Relaxed surfaces of IrNiSi2 (Pmn21)

Miller indices refer to the conventional cell with roughly a = 3.2 Å, b = 5.4 Å, c = 6.0 Å. A slab's termination, or an adsorbate's site, needn't be the most stable one. Unless it was free, the lattice is the bulk crystal's, which may come from another functional.

A (101) slab (6 Ir, 6 Ni and 12 Si atoms), relaxed in RPBE with the first 14 atoms held:
24
Lattice="5.2923 0 0 0 6.8997 0 0 0 22.3314" pbc="T T F"
Si 0.402 1.213 6.192
Si 4.89 4.662 6.192
Ni 1.376 3.24 6.885
Ni 3.916 6.69 6.885
Ir 4.047 2.641 7.038
Ir 1.245 6.091 7.038
Si 2.316 1.237 7.877
Si 2.976 4.687 7.877
Si 0.365 2.907 8.92
Si 4.927 6.357 8.92
Ni 3.952 1.469 9.764
Ni 1.341 4.918 9.764
Ir 1.3 0.927 10.082
Ir 3.993 4.376 10.082
Si 2.308 2.94 10.9
Si 2.984 6.39 10.9
Si 4.947 1.162 11.976
Si 0.346 4.612 11.976
Ni 3.957 3.158 12.756
Ni 1.336 6.608 12.756
Ir 1.331 2.583 13.006
Ir 3.962 6.032 13.006
Si 3.072 1.183 13.668
Si 2.221 4.633 13.668

A (101) slab with H added as an adsorbate (1 H, 6 Ir, 6 Ni and 12 Si atoms), relaxed in RPBE with the first 14 atoms held:
25
Lattice="5.2923 0 0 0 6.8997 0 0 0 22.3314" pbc="T T F"
Si 3.073 1.202 6.157
Si 2.219 4.651 6.157
Ir 1.327 2.597 6.809
Ir 3.966 6.047 6.809
Ni 3.953 3.174 7.075
Ni 1.34 6.624 7.075
Si 4.951 1.178 7.85
Si 0.341 4.628 7.85
Si 2.277 2.962 8.92
Si 3.015 6.412 8.92
Ir 1.3 0.927 9.75
Ir 3.993 4.376 9.75
Ni 3.952 1.469 10.067
Ni 1.341 4.918 10.067
Si 0.338 2.913 10.842
Si 4.95 6.356 10.821
Si 2.28 1.368 11.953
Si 3 4.798 11.991
Ir 4.06 2.736 12.684
Ir 1.212 6.194 12.689
Ni 3.9 6.821 12.799
Ni 1.352 3.358 12.878
Si 0.368 1.31 13.606
Si 4.889 4.782 13.742
H 4.508 4.942 15.187

A (101) slab with H added as an adsorbate (1 H, 6 Ir, 6 Ni and 12 Si atoms), relaxed in RPBE with the first 14 atoms held:
25
Lattice="5.2923 0 0 0 6.8997 0 0 0 22.3314" pbc="T T F"
Si 0.402 1.213 6.192
Si 4.89 4.662 6.192
Ni 1.376 3.24 6.885
Ni 3.916 6.69 6.885
Ir 4.047 2.641 7.038
Ir 1.245 6.091 7.038
Si 2.316 1.237 7.877
Si 2.976 4.687 7.877
Si 0.365 2.907 8.92
Si 4.927 6.357 8.92
Ni 3.952 1.469 9.764
Ni 1.341 4.918 9.764
Ir 1.3 0.927 10.082
Ir 3.993 4.376 10.082
Si 2.32 2.937 10.889
Si 2.974 6.383 10.878
Si 4.931 1.114 11.989
Si 0.379 4.553 12.031
Ni 1.333 6.56 12.687
Ni 3.947 3.112 12.774
Ir 1.338 2.526 12.941
Ir 3.945 5.949 12.941
Si 3.06 1.102 13.634
Si 2.205 4.591 13.852
H 1.836 4.71 15.307

A (101) slab (6 Ir, 6 Ni and 12 Si atoms), relaxed in RPBE with the first 14 atoms held:
24
Lattice="5.2923 0 0 0 6.8997 0 0 0 22.3314" pbc="T T F"
Si 3.073 1.202 6.157
Si 2.219 4.651 6.157
Ir 1.327 2.597 6.809
Ir 3.966 6.047 6.809
Ni 3.953 3.174 7.075
Ni 1.34 6.624 7.075
Si 4.951 1.178 7.85
Si 0.341 4.628 7.85
Si 2.277 2.962 8.92
Si 3.015 6.412 8.92
Ir 1.3 0.927 9.75
Ir 3.993 4.376 9.75
Ni 3.952 1.469 10.067
Ni 1.341 4.918 10.067
Si 0.312 2.901 10.88
Si 4.98 6.35 10.881
Si 2.312 1.242 11.952
Si 2.984 4.692 11.951
Ir 4.041 2.644 12.804
Ir 1.254 6.093 12.804
Ni 1.368 3.243 12.914
Ni 3.927 6.692 12.915
Si 0.401 1.218 13.623
Si 4.893 4.666 13.626
